Relaxed surfaces of CuFeF6 (R32)

Miller indices refer to the conventional cell with roughly a = 5.1 Å, c = 26.3 Å. A slab's termination, or an adsorbate's site, needn't be the most stable one. Unless it was free, the lattice is the bulk crystal's, which may come from another functional.

A (10-14) slab (6 Cu, 36 F and 6 Fe atoms), relaxed in r2SCAN+U with the first 20 atoms held:
48
Lattice="4.9868 0 0 0 10.5264 0 0 0 25.0273" pbc="T T F"
F 1.918 0.291 10.644
F 0.591 2.901 10.685
F 1.918 5.511 10.727
F 0.585 8.164 10.685
F 4.048 1.218 12.063
F 3.444 3.802 12.064
F 4.008 6.4 12.088
F 3.448 9.068 12.069
Fe 2.493 0.17 12.47
Cu 0 2.801 12.47
Cu 2.493 5.363 12.516
Fe 0 7.994 12.516
F 1.515 1.764 12.898
F 0.951 4.362 12.922
F 1.554 6.946 12.923
F 0.954 9.622 12.917
F 3.078 0 14.3
F 4.411 2.653 14.259
F 3.085 5.263 14.3
F 4.411 7.873 14.342
F 2.905 0.609 7.038
F 3.002 5.715 7.122
F 1.37 9.393 8.324
F 0.826 1.472 8.409
F 1.326 4.056 8.424
F 0.832 6.752 8.384
Cu 2.385 0.448 8.741
Fe 2.406 5.625 8.788
Fe 4.939 8.319 8.945
Cu 4.908 2.981 8.977
F 3.89 9.863 9.109
F 3.358 1.998 9.227
F 3.363 7.3 9.228
F 3.919 4.519 9.281
F 1.604 8.748 15.73
F 1.113 1.025 15.786
F 1.637 3.566 15.827
F 1.06 6.19 15.761
Fe 0.049 2.566 15.999
Cu 0.082 7.73 16.053
Cu 2.593 5.176 16.197
Fe 2.598 10.348 16.258
F 4.122 4.101 16.581
F 3.613 6.72 16.606
F 4.185 9.27 16.572
F 3.677 1.441 16.653
F 2.055 5.1 17.901
F 2.012 10.219 17.925

A (01-12) slab (6 Cu, 36 F and 6 Fe atoms), relaxed in r2SCAN+U:
48
Lattice="4.9868 0 0 0 9.2702 0 0 0 26.4373" pbc="T T F"
F 4.275 0.393 6.777
F 2.095 5.836 6.969
F 1.234 3.626 7.532
Cu 2.529 4.61 8.08
Fe 0.044 0.239 8.337
F 1.622 1.166 8.629
F 3.972 5.602 8.587
F 0.438 7.807 8.92
F 3.177 3.264 9.14
F 3.965 0.859 9.72
F 1.479 5.423 9.809
Fe 4.903 6.296 10.134
Cu 2.432 1.891 10.207
F 3.366 7.426 10.648
F 0.867 2.802 10.688
F 1.806 0.361 11.119
F 4.247 4.892 11.267
F 0.808 7.206 11.624
F 3.348 2.468 11.723
Cu 4.9 3.422 12.224
Fe 2.401 8.104 12.165
F 3.95 9.116 12.718
F 1.428 4.391 12.751
F 0.536 1.954 13.22
F 2.953 6.589 13.22
F 3.95 4.062 13.722
F 1.428 8.788 13.689
Cu 4.9 0.486 14.216
Fe 2.401 5.074 14.275
F 3.348 1.44 14.717
F 0.808 5.973 14.816
F 4.248 8.286 15.173
F 1.805 3.547 15.321
F 0.867 1.106 15.752
F 3.366 5.752 15.792
Cu 2.432 2.017 16.233
Fe 4.903 6.883 16.306
F 1.479 7.755 16.631
F 3.965 3.049 16.72
F 3.176 0.644 17.3
F 0.438 5.372 17.52
F 1.622 2.741 17.811
F 3.972 7.576 17.853
Fe 0.044 3.669 18.103
Cu 2.53 8.568 18.36
F 1.236 0.283 18.909
F 2.096 7.342 19.471
F 4.276 3.515 19.663

A (10-14) slab (6 Cu, 36 F and 6 Fe atoms, net moment 1 μB), relaxed in r2SCAN+U with the first 16 atoms held:
48
Lattice="4.9868 0 0 0 10.5264 0 0 0 23.6499" pbc="T T F"
F 4.008 1.675 10.711
F 3.448 4.343 10.691
F 4.048 7.02 10.685
F 3.444 9.603 10.687
Cu 2.493 0.638 11.138
Fe 0 3.269 11.138
Fe 2.493 5.971 11.093
Cu 0 8.603 11.093
F 1.554 2.221 11.546
F 0.954 4.897 11.54
F 1.515 7.565 11.52
F 0.951 10.164 11.544
F 3.085 0.538 12.923
F 3.078 5.801 12.923
F 4.411 8.455 12.882
F 4.411 3.148 12.965
F 1.457 4.63 6.728
F 0.983 7.255 6.719
F 1.069 2.022 6.817
F 1.496 9.916 6.787
F 3.544 2.425 7.311
Cu 2.414 6.219 7.334
F 3.952 5.059 7.417
F 3.462 7.76 7.435
Cu 0.06 8.742 7.383
Fe 2.43 0.83 7.528
Fe 0.096 3.579 7.471
F 4.021 10.386 7.458
F 0.573 3.367 9.231
F 1.92 0.847 9.281
F 1.923 5.98 9.272
F 0.57 8.769 9.313
F 0.954 1.459 14.053
F 0.983 6.735 14.239
F 1.547 4.021 14.253
F 1.462 9.454 14.258
Cu 2.43 0.483 14.693
Cu 0.054 2.952 14.73
Fe 4.977 8.332 14.743
Fe 2.495 5.607 14.779
F 3.485 1.975 15.127
F 3.457 7.231 15.106
F 3.875 9.892 15.149
F 4.08 4.527 15.173
F 1.613 0.715 16.365
F 0.795 2.547 16.417
F 1.92 5.468 16.425
F 0.556 8.261 16.397

A (11-20) slab (10 Cu, 60 F and 10 Fe atoms), relaxed in r2SCAN+U with the first 28 atoms held:
80
Lattice="8.6374 0 0 2.8791 8.8118 0 0 0 26.0466" pbc="T T F"
F 4.319 0 11.127
F 1.44 4.406 11.134
F 1.653 0 11.496
F 6.985 0 11.496
F 4.111 4.406 11.493
F 7.405 4.406 11.493
F 5.526 2.244 12.097
F 8.847 2.244 12.057
F 2.67 6.568 12.057
F 5.991 6.568 12.097
F 2.902 2.244 12.46
F 8.615 6.568 12.46
Fe 1.44 1.143 13.035
Cu 4.319 3.346 13.035
Cu 7.198 5.466 13.035
Fe 10.077 7.669 13.035
F 0 0 13.62
F 5.758 4.406 13.627
F 2.666 0 13.99
F 5.972 0 13.99
F 3.087 4.406 13.986
F 8.43 4.406 13.986
F 1.207 2.244 14.59
F 4.528 2.244 14.55
F 6.988 6.568 14.55
F 10.31 6.568 14.59
F 7.221 2.244 14.953
F 4.296 6.568 14.953
F 0.573 1.418 6.591
F 10.945 7.392 6.591
F 5.384 2.716 6.826
F 6.128 6.113 6.838
F 2.923 2.233 7.539
F 8.595 6.578 7.539
Fe 1.432 1.141 8.097
Cu 4.362 3.292 8.13
Cu 7.154 5.521 8.132
Fe 10.086 7.67 8.097
F 5.758 4.407 8.731
F 0.001 -0.001 8.77
F 5.983 0.115 8.904
F 5.535 8.697 8.905
F 3.098 4.423 8.982
F 8.417 4.389 8.981
F 4.481 2.22 9.641
F 1.196 2.281 9.588
F 10.32 6.531 9.589
F 7.037 6.593 9.643
F 7.21 2.255 9.972
F 4.307 6.557 9.972
Fe 5.772 1.134 10.547
Cu 8.63 3.36 10.54
Cu 2.887 5.452 10.541
Fe 5.745 7.677 10.548
Fe 5.744 1.158 15.54
Cu 8.639 3.343 15.519
Cu 2.878 5.469 15.519
Fe 5.772 7.654 15.54
F 4.319 0 16.108
F 1.44 4.406 16.105
F 4.174 4.41 16.366
F 7.343 4.402 16.366
F 6.936 0.028 16.542
F 4.581 8.784 16.542
F 5.512 2.208 17.127
F 8.831 2.341 17.117
F 2.686 6.471 17.117
F 6.005 6.604 17.127
F 2.902 2.266 17.346
F 8.615 6.546 17.346
Cu 4.281 3.422 17.926
Cu 7.236 5.389 17.926
Fe 1.436 1.179 17.999
Fe 10.081 7.633 17.999
F 0 0 18.524
F 5.758 4.406 18.565
F 3.228 4.139 19.132
F 8.289 4.672 19.131
F 2.226 1.049 19.565
F 9.29 7.764 19.564

A (10-11) slab (6 Cu, 36 F and 6 Fe atoms, net moment 2 μB), relaxed in r2SCAN+U with the first 18 atoms held:
48
Lattice="4.9868 0 0 -2.4934 8.9286 0 0 0 26.459" pbc="T T F"
F 1.918 6.486 10.865
F 1.515 2.181 11.332
Cu 0 3.302 11.361
F 3.444 4.382 11.395
F 3.078 0 11.901
F 0.951 4.547 12.406
Cu 2.493 5.626 12.44
F -0.979 6.748 12.47
F -0.576 2.443 12.937
F 0.954 0.266 13.532
F 1.554 6.909 13.454
Fe 0 8.032 13.506
F 3.085 4.812 14.032
F 3.448 0.43 14.532
Fe 0 1.592 14.558
F 1.554 2.716 14.61
F -0.576 7.182 15.127
F 4.008 2.877 15.594
F 1.09 3.754 7.149
F 3.52 4.352 7.054
Cu 2.606 2.944 7.649
F -1.849 8.103 7.701
F 4.07 2.08 7.79
Cu 0.019 4.926 8.18
F 1.426 6.136 8.189
F 1.773 1.693 8.587
F -1.072 6.031 9.152
Fe 2.493 7.379 9.192
F 0.914 8.514 9.276
F 0.632 4.05 9.768
Fe 2.47 0.859 10.32
F -1.573 8.666 10.312
F 3.973 2.055 10.364
Cu 2.494 4.024 15.603
F 0.949 5.075 15.582
F 0.589 0.715 16.216
F 1.55 7.433 16.625
F 3.454 5.234 16.657
Cu 0.036 6.294 16.699
F 1.882 3.23 17.217
F 3.49 0.977 17.736
F -0.886 7.61 17.722
Fe 2.493 8.608 17.778
F 0.596 5.459 18.191
Fe 2.392 2.161 18.639
F 0.898 1.103 18.887
F 1.866 7.902 19.262
F 3.149 2.911 20.017
